Relaxed crystal structures

CuIn2AsSe2 (I-4m2), relaxed in r2SCAN+rVV10:
{"group": "I-4m2", "cell": {"a": 4.189, "c": 17.451}, "sites": [["Cu", "2a", 0, 0, 0], ["In", "4e", 0, 0, 0.3391], ["As", "2c", 0, 0.5, 0.25], ["Se", "4f", 0, 0.5, 0.57]]}

AcCuTeSe (P21/c), relaxed in r2SCAN+rVV10:
{"group": "P2_1/c", "cell": {"a": 6.812, "b": 8.118, "c": 7.692, "beta": 95.29}, "sites": [["Ac", "4e", 0.3412, 0.039, 0.2151], ["Cu", "4e", 0.0526, 0.6557, 0.0467], ["Te", "4e", 0.1174, 0.3948, 0.2729], ["Se", "4e", 0.6047, 0.2746, 0.0003]]}

AcCuTeS (P21/c), relaxed in r2SCAN+rVV10:
{"group": "P2_1/c", "cell": {"a": 6.635, "b": 7.982, "c": 7.581, "beta": 95.02}, "sites": [["Ac", "4e", 0.355, 0.0338, 0.2215], ["Cu", "4e", 0.0666, 0.6556, 0.0452], ["Te", "4e", 0.1192, 0.3942, 0.2745], ["S", "4e", 0.6034, 0.2729, 0.0003]]}

La2Cu2Te3Se (P21), relaxed in r2SCAN+rVV10:
{"group": "P2_1", "cell": {"a": 6.915, "b": 8.002, "c": 7.63, "beta": 95.43}, "sites": [["La", "2a", 0.3241, 0.042, 0.9602], ["La", "2a", 0.6762, 0.9574, 0.549], ["Cu", "2a", 0.037, 0.6525, 0.796], ["Cu", "2a", 0.9268, 0.3459, 0.7028], ["Te", "2a", 0.1118, 0.3929, 0.0229], ["Te", "2a", 0.8901, 0.6091, 0.4693], ["Te", "2a", 0.3964, 0.7202, 0.7498], ["Se", "2a", 0.5893, 0.2763, 0.7473]]}

La2Cu2Te3Se (P-1), relaxed in r2SCAN:
{"group": "P-1", "cell": {"a": 6.968, "b": 7.711, "c": 8.013, "alpha": 90.1, "beta": 90.03, "gamma": 85.08}, "sites": [["La", "2i", 0.168, 0.2304, 0.0384], ["La", "2i", 0.1817, 0.6925, 0.4559], ["Cu", "2i", 0.4356, 0.5443, 0.8436], ["Cu", "2i", 0.4471, 0.0487, 0.6511], ["Te", "2i", 0.091, 1.0012, 0.7228], ["Te", "2i", 0.3945, 0.7707, 0.1087], ["Te", "2i", 0.3929, 0.2754, 0.3885], ["Se", "2i", 0.0943, 0.5021, 0.7729]]}
